Relaxed crystal structures

Ti2VPt5 (Ibam), relaxed in r2SCAN:
{"group": "Ibam", "cell": {"a": 5.479, "b": 11.023, "c": 8.006}, "sites": [["Ti", "8j", 0.2196, 0.3603, 0], ["V", "4a", 0, 0, 0.25], ["Pt", "4b", 0.5, 0, 0.25], ["Pt", "8g", 0, 0.2461, 0.25], ["Pt", "8j", 0.216, 0.1066, 0]]}

Ti2VPt5 (P4/mmm), relaxed in r2SCAN:
{"group": "P4/mmm", "cell": {"a": 3.925, "c": 7.839}, "sites": [["V", "1a", 0, 0, 0], ["Pt", "1c", 0.5, 0.5, 0], ["Pt", "4i", 0, 0.5, 0.2561], ["Ti", "1b", 0, 0, 0.5], ["Ti", "1d", 0.5, 0.5, 0.5]]}

Ti3Ni4As4 (Pm), relaxed in r2SCAN:
{"group": "Pm", "cell": {"a": 6.166, "b": 3.674, "c": 7.026, "beta": 90.35}, "sites": [["Ti", "1a", 0, 0, 0], ["Ti", "1a", 0.4921, 0, 0.1327], ["Ti", "1b", 0.5557, 0.5, 0.5052], ["Ni", "1a", 0.4066, 0, 0.7582], ["Ni", "1a", 0.8868, 0, 0.3769], ["Ni", "1b", 0.1734, 0.5, 0.2577], ["Ni", "1b", 0.6602, 0.5, 0.8763], ["As", "1a", 0.2636, 0, 0.4484], ["As", "1a", 0.7945, 0, 0.6946], ["As", "1b", 0.2747, 0.5, 0.9261], ["As", "1b", 0.7851, 0.5, 0.1932]]}

Ti3Ni4As4 (P-43m), relaxed in r2SCAN:
{"group": "P-43m", "cell": {"a": 5.56}, "sites": [["Ti", "3c", 0, 0.5, 0.5], ["Ni", "4e", 0.2538, 0.2538, 0.2538], ["As", "1b", 0.5, 0.5, 0.5], ["As", "3d", 0.5, 0, 0]]}
